Relaxed structures from a DFT study of a Ge vacancy near the interface of pseudomorphic Si0.5Ge0.5 on Si(001)

They can include metastable forms and reference structures, such as a clean host or a free molecule. Learned potentials proposed many of the starting structures, and made any amorphous part.

A periodic cell (Ge59Si180), relaxed in r2SCAN:
239
Lattice="12.174 0 0 0 12.174 0 0 0 33.1968" pbc="T T T"
Ge 7.913 0.601 0.698
Si 11.593 1.823 0.683
Si 3.047 3.028 0.739
Si 6.675 4.274 0.676
Ge 10.348 5.475 0.669
Ge 1.836 6.676 0.723
Si 5.469 7.97 0.694
Ge 9.121 9.168 0.702
Ge 0.634 10.314 0.704
Si 4.273 11.577 0.734
Ge 0.03 0.023 2.114
Si 3.656 1.213 2.119
Ge 7.252 2.462 2.11
Ge 11 3.636 2.104
Si 2.416 4.824 2.12
Ge 6.078 6.117 2.06
Ge 9.789 7.323 2.126
Si 1.229 8.502 2.131
Si 4.898 9.767 2.103
Si 8.484 10.964 2.128
Si 1.863 0.62 3.518
Si 5.45 1.799 3.521
Ge 9.126 3.055 3.518
Si 0.626 4.27 3.528
Ge 4.233 5.483 3.505
Ge 7.906 6.742 3.526
Si 11.631 7.883 3.52
Ge 3.06 9.156 3.512
Si 6.689 10.366 3.516
Ge 10.323 11.556 3.505
Si 6.084 0.002 4.9
Ge 1.224 2.437 4.942
Ge 4.872 3.628 4.945
Si 0.022 6.078 4.899
Si 3.649 7.313 4.904
Si 7.293 8.567 4.906
Ge 10.979 9.698 4.91
Si 2.462 11.008 4.907
Ge 9.724 1.218 4.97
Ge 8.509 4.891 4.962
Si 7.864 0.618 6.316
Si 6.702 4.237 6.346
Ge 1.845 6.682 6.317
Ge 5.478 7.903 6.29
Ge 9.117 9.095 6.348
Ge 0.632 10.416 6.325
Si 4.266 11.602 6.273
Si 11.561 1.83 6.356
Si 3.042 3.065 6.358
Ge 10.394 5.496 6.365
Si 12.143 0.04 7.747
Ge 3.66 1.223 7.733
Si 7.302 2.428 7.687
Si 10.995 3.632 7.728
Si 2.469 4.866 7.737
Ge 4.85 9.778 7.691
Ge 8.535 11.002 7.743
Ge 6.09 6.055 7.76
Si 9.723 7.29 7.794
Ge 1.204 8.543 7.752
Si 1.781 0.608 9.096
Si 5.525 1.883 9.091
Ge 9.143 3.019 9.095
Ge 0.643 4.244 9.144
Si 4.244 5.45 9.148
Si 7.912 6.703 9.152
Ge 11.544 7.91 9.213
Ge 3.049 9.167 9.187
Ge 6.671 10.383 9.159
Si 10.374 11.556 9.155
Si 1.282 2.394 10.527
Si 4.826 3.614 10.502
Ge 8.497 4.864 10.538
Si 2.423 11.049 10.512
Ge 6.069 0.103 10.568
Ge 9.742 1.186 10.584
Si 0.049 6.055 10.574
Ge 3.667 7.27 10.586
Ge 7.308 8.53 10.581
Si 10.944 9.776 10.579
Si 3.163 2.684 11.893
Ge 0.654 10.358 11.948
Ge 4.044 12.095 11.949
Si 7.895 0.652 12.017
Ge 11.657 1.776 11.978
Ge 6.611 4.244 11.959
Ge 10.37 5.472 11.951
Si 1.875 6.505 11.972
Si 5.445 8.033 11.977
Si 9.139 9.211 11.965
Si 2.492 4.6 13.319
Ge 1.283 8.421 13.321
Ge 4.834 10.01 13.293
Si 0.267 0.035 13.431
Si 7.095 2.38 13.405
Ge 10.902 3.602 13.404
Ge 6.011 6.154 13.395
Ge 9.702 7.345 13.353
Si 8.632 11.037 13.356
Si 0.636 4.199 14.735
Si 10.503 11.605 14.733
Si 2.213 0.704 14.767
Ge 5.093 1.705 14.795
Si 8.978 3.017 14.756
Si 4.195 5.41 14.772
Si 7.896 6.674 14.765
Ge 11.578 7.935 14.776
Ge 3.105 9.122 14.771
Ge 6.758 10.445 14.751
Ge 9.736 1.216 16.138
Si 8.498 4.857 16.136
Si 6.069 0.027 16.211
Ge 1.278 2.409 16.168
Si 4.845 3.648 16.186
Ge 0.036 6.038 16.15
Si 3.663 7.25 16.151
Ge 7.311 8.517 16.152
Si 10.982 9.791 16.155
Ge 2.472 10.987 16.195
Si 11.575 1.822 17.548
Si 6.694 4.251 17.523
Si 10.331 5.446 17.514
Si 5.464 7.881 17.537
Si 9.166 9.152 17.526
Si 7.902 0.606 17.556
Si 3.069 3.081 17.6
Si 1.856 6.704 17.551
Si 0.597 10.371 17.556
Si 4.311 11.537 17.608
Si 12.171 0.009 18.921
Si 3.674 1.22 18.922
Si 7.315 2.441 18.905
Si 10.963 3.651 18.901
Si 2.444 4.894 18.942
Si 6.096 6.073 18.903
Si 9.758 7.3 18.871
Si 1.226 8.531 18.899
Si 4.881 9.698 18.931
Si 8.525 10.951 18.907
Si 7.931 6.696 20.249
Si 1.835 0.615 20.272
Si 5.496 1.829 20.28
Si 9.142 3.043 20.269
Si 0.607 4.271 20.274
Si 4.279 5.482 20.287
Si 11.573 7.908 20.254
Si 3.043 9.125 20.28
Si 6.711 10.326 20.276
Si 10.344 11.567 20.277
Si 9.742 1.219 21.636
Si 1.222 2.44 21.631
Si 4.883 3.653 21.642
Si 8.535 4.875 21.624
Si 0.003 6.093 21.635
Si 3.661 7.305 21.643
Si 7.324 8.509 21.634
Si 10.963 9.733 21.624
Si 2.44 10.959 21.633
Si 6.1 12.166 21.628
Si 7.919 0.605 22.996
Si 11.571 1.828 22.993
Si 3.049 3.046 22.992
Si 6.712 4.266 22.993
Si 10.354 5.482 22.995
Si 1.832 6.695 22.997
Si 5.492 7.913 22.995
Si 9.144 9.125 22.996
Si 0.612 10.347 22.989
Si 4.27 11.566 22.989
Si 3.659 1.219 24.35
Si 0.004 0 24.352
Si 7.314 2.436 24.354
Si 10.963 3.655 24.354
Si 2.44 4.87 24.356
Si 6.097 6.088 24.358
Si 9.749 7.304 24.361
Si 1.223 8.524 24.354
Si 4.881 9.741 24.351
Si 8.531 10.954 24.355
Si 1.833 0.612 25.71
Si 5.485 1.829 25.711
Si 9.139 3.043 25.717
Si 0.614 4.265 25.717
Si 4.268 5.478 25.714
Si 7.922 6.695 25.72
Si 11.574 7.916 25.72
Si 3.052 9.133 25.71
Si 6.704 10.348 25.714
Si 10.354 11.566 25.717
Si 6.094 0.002 27.072
Si 9.747 1.218 27.081
Si 1.225 2.439 27.074
Si 4.878 3.651 27.076
Si 8.529 4.867 27.08
Si 0.007 6.09 27.081
Si 3.657 7.306 27.071
Si 7.31 8.522 27.078
Si 10.962 9.742 27.081
Si 2.443 10.961 27.069
Si 7.915 0.611 28.436
Si 11.577 1.829 28.438
Si 3.052 3.048 28.436
Si 6.702 4.257 28.441
Si 10.354 5.479 28.441
Si 1.834 6.702 28.439
Si 5.481 7.909 28.431
Si 9.133 9.135 28.441
Si 0.62 10.356 28.433
Si 4.266 11.569 28.432
Si 0.019 0.006 29.799
Si 3.657 1.22 29.796
Si 7.305 2.43 29.805
Si 10.967 3.653 29.802
Si 2.446 4.876 29.798
Si 6.085 6.084 29.796
Si 9.737 7.305 29.799
Si 1.226 8.534 29.796
Si 4.874 9.738 29.785
Si 8.525 10.964 29.802
Si 11.568 7.922 31.146
Si 10.363 11.577 31.149
Si 1.844 0.609 31.172
Si 5.471 1.831 31.168
Si 9.136 3.039 31.158
Si 0.627 4.257 31.158
Si 4.265 5.483 31.171
Si 7.904 6.698 31.158
Si 3.056 9.137 31.157
Si 6.69 10.353 31.152
Si 9.772 1.224 32.522
Si 1.242 2.438 32.535
Si 4.849 3.652 32.54
Si 8.49 4.858 32.505
Si 0.012 6.095 32.488
Si 3.673 7.322 32.524
Si 7.283 8.526 32.512
Si 10.963 9.75 32.498
Si 2.48 10.961 32.531
Si 6.062 12.168 32.517

A periodic cell (Ge59Si180), relaxed in r2SCAN:
239
Lattice="12.174 0 0 0 12.174 0 0 0 33.1968" pbc="T T T"
Ge 7.908 0.598 0.709
Si 11.589 1.821 0.694
Si 6.674 4.27 0.692
Ge 10.344 5.473 0.689
Ge 1.832 6.673 0.741
Si 5.464 7.966 0.709
Ge 9.116 9.162 0.721
Ge 0.626 10.311 0.719
Si 4.267 11.574 0.744
Si 3.044 3.026 0.75
Ge 0.024 0.023 2.132
Si 3.654 1.211 2.133
Ge 7.253 2.457 2.129
Ge 10.999 3.631 2.124
Si 2.419 4.819 2.14
Ge 6.075 6.113 2.08
Si 4.89 9.765 2.12
Si 8.479 10.963 2.146
Ge 9.784 7.318 2.155
Si 1.222 8.5 2.152
Si 1.863 0.617 3.536
Si 5.449 1.795 3.541
Ge 9.129 3.044 3.547
Si 0.629 4.263 3.548
Ge 4.237 5.476 3.535
Ge 3.054 9.15 3.536
Si 6.681 10.367 3.535
Ge 10.315 11.56 3.53
Ge 7.899 6.733 3.558
Si 11.628 7.886 3.552
Si 6.082 0.004 4.928
Si 0.025 6.07 4.922
Si 3.646 7.308 4.934
Si 7.283 8.57 4.929
Ge 10.98 9.711 4.943
Si 2.465 11.008 4.93
Ge 9.724 1.212 5.018
Ge 1.226 2.43 4.968
Ge 4.875 3.616 4.98
Ge 8.5 4.873 4.996
Ge 5.473 7.909 6.324
Si 4.266 11.605 6.303
Si 7.85 0.621 6.364
Si 11.577 1.816 6.399
Si 3.041 3.055 6.392
Si 6.703 4.208 6.401
Ge 10.395 5.482 6.382
Ge 1.844 6.665 6.354
Ge 9.105 9.113 6.372
Ge 0.641 10.426 6.361
Ge 4.851 9.792 7.73
Si 0.01 0.044 7.816
Ge 3.656 1.218 7.779
Si 7.288 2.402 7.783
Si 10.993 3.621 7.755
Si 2.462 4.843 7.782
Ge 6.084 6.049 7.778
Si 9.72 7.294 7.785
Ge 1.208 8.54 7.772
Ge 8.522 11.011 7.794
Si 7.922 6.699 9.144
Si 1.82 0.624 9.201
Si 5.48 1.867 9.191
Ge 9.174 2.988 9.155
Ge 0.626 4.216 9.191
Si 4.246 5.443 9.178
Ge 11.532 7.914 9.211
Ge 3.04 9.185 9.216
Ge 6.652 10.404 9.23
Si 10.389 11.553 9.187
Ge 8.526 4.873 10.531
Si 1.271 2.405 10.633
Si 4.837 3.644 10.574
Si 0.033 6.069 10.563
Ge 3.67 7.282 10.581
Ge 7.306 8.505 10.582
Si 10.919 9.759 10.596
Si 2.4 11.021 10.601
Ge 6.033 0.101 10.695
Ge 9.818 1.153 10.668
Si 1.827 6.641 11.937
Si 7.939 0.622 12.048
Si 3.053 3.059 12.011
Ge 6.674 4.24 11.965
Ge 10.386 5.464 11.955
Si 5.48 7.918 11.981
Si 9.124 9.172 11.973
Ge 0.592 10.365 12
Ge 4.079 11.722 12.147
Ge 11.747 1.689 12.168
Si 2.436 4.892 13.341
Ge 1.23 8.447 13.32
Si 7.319 2.438 13.383
Ge 10.984 3.625 13.422
Ge 6.056 6.104 13.41
Ge 9.702 7.32 13.364
Ge 4.86 9.764 13.356
Si 8.585 10.975 13.366
Si 3.385 1.397 13.64
Si 0.257 12.02 13.691
Si 0.678 4.257 14.743
Ge 5.445 1.874 14.778
Si 9.106 3.05 14.779
Si 4.21 5.481 14.784
Si 7.91 6.667 14.787
Ge 11.555 7.922 14.793
Ge 3.024 9.11 14.793
Ge 6.735 10.397 14.768
Si 10.402 11.518 14.775
Ge 1.487 2.306 15.864
Ge 2.148 11.124 15.868
Ge 9.75 1.195 16.139
Si 6.049 0.029 16.166
Si 4.904 3.72 16.183
Si 8.535 4.865 16.153
Ge 0.028 6.043 16.183
Si 3.636 7.273 16.185
Ge 7.292 8.496 16.176
Si 10.902 9.733 16.203
Si 11.712 1.78 17.389
Si 4.121 11.619 17.379
Si 7.883 0.601 17.535
Si 3.089 3.061 17.501
Si 6.722 4.296 17.534
Si 10.342 5.442 17.538
Si 5.432 7.907 17.545
Si 0.569 10.339 17.51
Si 1.845 6.695 17.566
Si 9.118 9.111 17.569
Si 11.023 3.592 18.818
Si 4.781 9.788 18.804
Si 0.003 0.001 18.86
Si 3.647 1.222 18.853
Si 7.307 2.442 18.882
Si 2.44 4.856 18.891
Si 6.088 6.099 18.908
Si 9.743 7.279 18.903
Si 1.211 8.53 18.884
Si 8.499 10.956 18.897
Si 1.826 0.611 20.231
Si 5.475 1.82 20.234
Si 9.17 3.019 20.208
Si 0.612 4.247 20.24
Si 3.029 9.145 20.241
Si 6.636 10.358 20.206
Si 10.342 11.578 20.235
Si 4.265 5.465 20.255
Si 7.913 6.696 20.264
Si 11.565 7.909 20.25
Si 9.737 1.215 21.612
Si 1.218 2.426 21.609
Si 4.869 3.639 21.612
Si 8.543 4.85 21.589
Si 0.003 6.078 21.605
Si 3.647 7.308 21.598
Si 7.277 8.537 21.591
Si 10.951 9.746 21.599
Si 2.426 10.966 21.609
Si 6.075 12.172 21.603
Si 7.906 0.603 22.968
Si 11.564 1.825 22.974
Si 3.041 3.039 22.975
Si 6.71 4.245 22.96
Si 10.349 5.475 22.969
Si 1.826 6.695 22.968
Si 5.471 7.91 22.968
Si 9.114 9.143 22.955
Si 0.6 10.352 22.971
Si 4.254 11.567 22.973
Si 12.168 0 24.342
Si 3.649 1.216 24.341
Si 7.305 2.428 24.337
Si 10.957 3.652 24.339
Si 2.436 4.869 24.335
Si 6.093 6.079 24.324
Si 9.729 7.309 24.322
Si 1.21 8.522 24.332
Si 4.864 9.737 24.334
Si 8.517 10.957 24.337
Si 1.822 0.611 25.704
Si 5.477 1.824 25.702
Si 9.131 3.039 25.703
Si 0.609 4.265 25.703
Si 4.266 5.473 25.695
Si 7.912 6.693 25.696
Si 11.556 7.916 25.695
Si 3.038 9.13 25.697
Si 6.69 10.344 25.7
Si 10.342 11.565 25.705
Si 9.738 1.217 27.073
Si 1.217 2.44 27.068
Si 4.871 3.65 27.067
Si 8.52 4.866 27.066
Si 12.168 6.092 27.066
Si 3.65 7.301 27.058
Si 7.301 8.517 27.064
Si 10.951 9.739 27.069
Si 2.432 10.957 27.063
Si 6.084 12.171 27.065
Si 7.907 0.607 28.433
Si 11.568 1.828 28.435
Si 3.045 3.047 28.433
Si 6.695 4.256 28.435
Si 10.345 5.477 28.433
Si 1.825 6.7 28.429
Si 5.473 7.906 28.425
Si 9.124 9.13 28.434
Si 0.609 10.351 28.428
Si 4.257 11.565 28.429
Si 0.011 0.003 29.799
Si 3.65 1.218 29.796
Si 7.298 2.428 29.805
Si 10.959 3.652 29.801
Si 2.438 4.875 29.797
Si 6.079 6.082 29.796
Si 9.73 7.302 29.798
Si 1.219 8.53 29.795
Si 4.867 9.733 29.786
Si 8.518 10.959 29.801
Si 1.836 0.606 31.175
Si 5.465 1.829 31.172
Si 9.13 3.037 31.162
Si 0.619 4.256 31.162
Si 4.258 5.482 31.175
Si 7.898 6.696 31.163
Si 11.562 7.917 31.151
Si 3.049 9.133 31.162
Si 6.684 10.348 31.157
Si 10.355 11.572 31.154
Si 9.767 1.221 32.529
Si 1.237 2.436 32.543
Si 4.847 3.65 32.549
Si 8.487 4.856 32.516
Si 0.008 6.091 32.501
Si 3.667 7.32 32.535
Si 7.278 8.523 32.523
Si 10.956 9.745 32.508
Si 2.472 10.958 32.539
Si 6.056 12.165 32.524

A periodic cell (Ge59Si180, charge -2), relaxed in r2SCAN:
239
Lattice="12.174 0 0 0 12.174 0 0 0 33.1968" pbc="T T T"
Ge 7.915 0.603 0.712
Si 11.594 1.82 0.693
Si 6.681 4.271 0.691
Ge 10.351 5.473 0.685
Ge 1.84 6.672 0.735
Si 5.471 7.969 0.706
Ge 9.121 9.165 0.718
Ge 0.632 10.315 0.717
Si 4.275 11.577 0.744
Si 3.051 3.026 0.75
Ge 0.035 0.026 2.133
Si 3.668 1.214 2.136
Ge 7.265 2.463 2.135
Ge 11.006 3.631 2.121
Si 2.429 4.821 2.137
Ge 6.086 6.117 2.076
Ge 9.796 7.321 2.148
Si 1.238 8.503 2.143
Si 4.906 9.77 2.118
Si 8.492 10.967 2.146
Si 1.877 0.62 3.537
Si 5.464 1.798 3.547
Si 0.638 4.261 3.543
Ge 4.248 5.478 3.529
Si 11.646 7.888 3.539
Ge 3.069 9.157 3.528
Si 6.698 10.371 3.537
Ge 10.329 11.561 3.531
Ge 9.142 3.055 3.555
Ge 7.913 6.74 3.552
Si 6.106 0.006 4.935
Si 0.037 6.072 4.909
Si 3.665 7.316 4.921
Si 7.311 8.575 4.927
Ge 11.01 9.709 4.934
Si 2.483 11.011 4.931
Ge 9.743 1.217 5.017
Ge 1.243 2.434 4.969
Ge 4.893 3.624 4.981
Ge 8.519 4.894 5
Ge 1.86 6.669 6.326
Ge 5.495 7.912 6.309
Si 4.287 11.604 6.305
Si 7.88 0.621 6.371
Si 11.594 1.823 6.401
Si 3.062 3.058 6.393
Si 6.723 4.223 6.401
Ge 10.414 5.509 6.388
Ge 9.145 9.11 6.365
Ge 0.662 10.43 6.362
Si 11.004 3.64 7.743
Ge 4.878 9.783 7.724
Si 0.034 0.052 7.819
Ge 3.68 1.218 7.779
Si 7.319 2.417 7.774
Si 2.481 4.862 7.763
Ge 6.106 6.067 7.781
Si 9.762 7.319 7.818
Ge 1.22 8.526 7.757
Ge 8.593 11.006 7.786
Si 1.843 0.629 9.201
Si 5.521 1.864 9.176
Ge 9.198 2.996 9.159
Ge 0.639 4.254 9.158
Si 4.264 5.446 9.171
Si 7.947 6.715 9.155
Ge 3.053 9.153 9.187
Ge 6.723 10.378 9.182
Si 10.433 11.571 9.219
Ge 11.568 7.973 9.26
Ge 8.528 4.878 10.535
Ge 6.157 0.071 10.619
Si 1.239 2.441 10.583
Si 4.838 3.635 10.556
Si 0.048 6.087 10.57
Ge 3.682 7.27 10.595
Ge 7.368 8.527 10.606
Si 2.413 10.976 10.554
Ge 9.889 1.195 10.693
Si 11.057 9.85 10.691
Ge 4.222 11.622 11.947
Si 8.002 0.626 12.045
Si 3.038 3.021 11.951
Ge 6.669 4.215 11.96
Ge 10.377 5.502 11.955
Si 1.831 6.634 11.974
Si 5.518 7.905 11.98
Si 9.201 9.239 11.995
Ge 11.816 1.679 12.209
Ge 0.694 10.611 12.178
Si 3.277 1.134 13.337
Ge 1.26 8.517 13.304
Ge 4.928 9.757 13.347
Si 7.229 2.385 13.387
Ge 10.924 3.632 13.381
Si 2.393 4.819 13.354
Ge 6.048 6.075 13.408
Ge 9.718 7.36 13.372
Si 8.776 11.059 13.418
Si 0.929 0.317 14.101
Ge 5.259 1.754 14.704
Ge 6.832 10.421 14.744
Si 9.043 3.032 14.762
Si 0.585 4.237 14.764
Si 4.18 5.436 14.77
Si 7.907 6.667 14.775
Ge 11.582 7.974 14.793
Ge 3.073 9.104 14.806
Si 10.698 11.678 14.786
Ge 1.11 2.22 15.941
Ge 2.222 11.091 15.944
Si 4.785 3.622 16.131
Si 8.479 4.846 16.141
Ge 9.696 1.197 16.156
Ge 12.166 6.063 16.166
Si 3.635 7.242 16.17
Ge 7.3 8.501 16.167
Si 10.941 9.804 16.187
Si 6.008 12.169 16.15
Si 2.936 2.962 17.426
Si 4.13 11.556 17.424
Si 7.824 0.595 17.519
Si 11.53 1.848 17.54
Si 6.631 4.241 17.486
Si 10.293 5.45 17.529
Si 5.429 7.885 17.533
Si 9.136 9.138 17.541
Si 0.591 10.335 17.543
Si 1.822 6.682 17.559
Si 3.603 1.197 18.839
Si 2.392 4.801 18.848
Si 4.785 9.747 18.831
Si 7.256 2.433 18.875
Si 10.915 3.646 18.908
Si 6.051 6.06 18.881
Si 9.717 7.292 18.887
Si 1.192 8.513 18.902
Si 8.469 10.954 18.885
Si 12.131 12.172 18.88
Si 1.791 0.6 20.234
Si 5.424 1.815 20.224
Si 4.215 5.437 20.226
Si 7.881 6.681 20.241
Si 6.627 10.336 20.215
Si 10.306 11.565 20.244
Si 9.083 3.035 20.251
Si 0.577 4.253 20.252
Si 11.541 7.893 20.256
Si 3.012 9.122 20.253
Si 9.701 1.21 21.613
Si 1.189 2.423 21.608
Si 4.836 3.634 21.608
Si 8.49 4.862 21.615
Si 12.153 6.075 21.622
Si 3.623 7.279 21.594
Si 7.259 8.515 21.591
Si 10.92 9.732 21.602
Si 2.404 10.954 21.608
Si 6.046 12.165 21.591
Si 7.874 0.596 22.967
Si 11.535 1.819 22.972
Si 3.013 3.035 22.975
Si 6.664 4.25 22.974
Si 10.322 5.467 22.977
Si 1.805 6.689 22.977
Si 5.447 7.893 22.964
Si 9.092 9.121 22.961
Si 0.576 10.342 22.968
Si 4.231 11.56 22.97
Si 3.63 1.212 24.338
Si 7.281 2.425 24.336
Si 10.936 3.645 24.342
Si 2.415 4.864 24.341
Si 6.064 6.077 24.339
Si 9.713 7.299 24.333
Si 1.195 8.52 24.335
Si 4.846 9.728 24.327
Si 8.494 10.947 24.332
Si 12.148 12.169 24.337
Si 1.804 0.607 25.7
Si 5.458 1.82 25.702
Si 9.11 3.033 25.702
Si 0.589 4.259 25.705
Si 4.242 5.471 25.706
Si 7.895 6.686 25.702
Si 11.543 7.911 25.699
Si 3.024 9.128 25.697
Si 6.672 10.336 25.697
Si 10.323 11.559 25.7
Si 9.725 1.211 27.07
Si 1.206 2.436 27.068
Si 4.86 3.646 27.069
Si 8.509 4.861 27.069
Si 12.159 6.088 27.069
Si 3.635 7.302 27.063
Si 7.29 8.514 27.065
Si 10.94 9.737 27.068
Si 2.423 10.957 27.062
Si 6.072 12.166 27.062
Si 7.897 0.603 28.43
Si 11.558 1.824 28.432
Si 3.035 3.044 28.433
Si 6.686 4.253 28.436
Si 10.337 5.473 28.434
Si 1.815 6.699 28.434
Si 5.464 7.905 28.427
Si 9.115 9.128 28.434
Si 0.6 10.35 28.427
Si 4.248 11.564 28.429
Si 0.008 0.003 29.797
Si 3.647 1.218 29.797
Si 7.295 2.426 29.803
Si 10.957 3.649 29.8
Si 2.436 4.875 29.798
Si 6.076 6.081 29.796
Si 9.726 7.301 29.797
Si 1.214 8.532 29.796
Si 4.864 9.735 29.786
Si 8.514 10.959 29.8
Si 1.835 0.606 31.174
Si 5.465 1.829 31.171
Si 9.13 3.036 31.161
Si 0.619 4.254 31.161
Si 4.258 5.481 31.175
Si 7.897 6.695 31.162
Si 11.559 7.917 31.151
Si 3.047 9.134 31.161
Si 6.682 10.35 31.157
Si 10.353 11.572 31.152
Si 9.771 1.222 32.527
Si 1.241 2.436 32.543
Si 4.852 3.651 32.549
Si 8.491 4.856 32.514
Si 0.012 6.091 32.497
Si 3.672 7.322 32.532
Si 7.282 8.525 32.521
Si 10.959 9.748 32.507
Si 2.477 10.96 32.539
Si 6.062 12.168 32.525
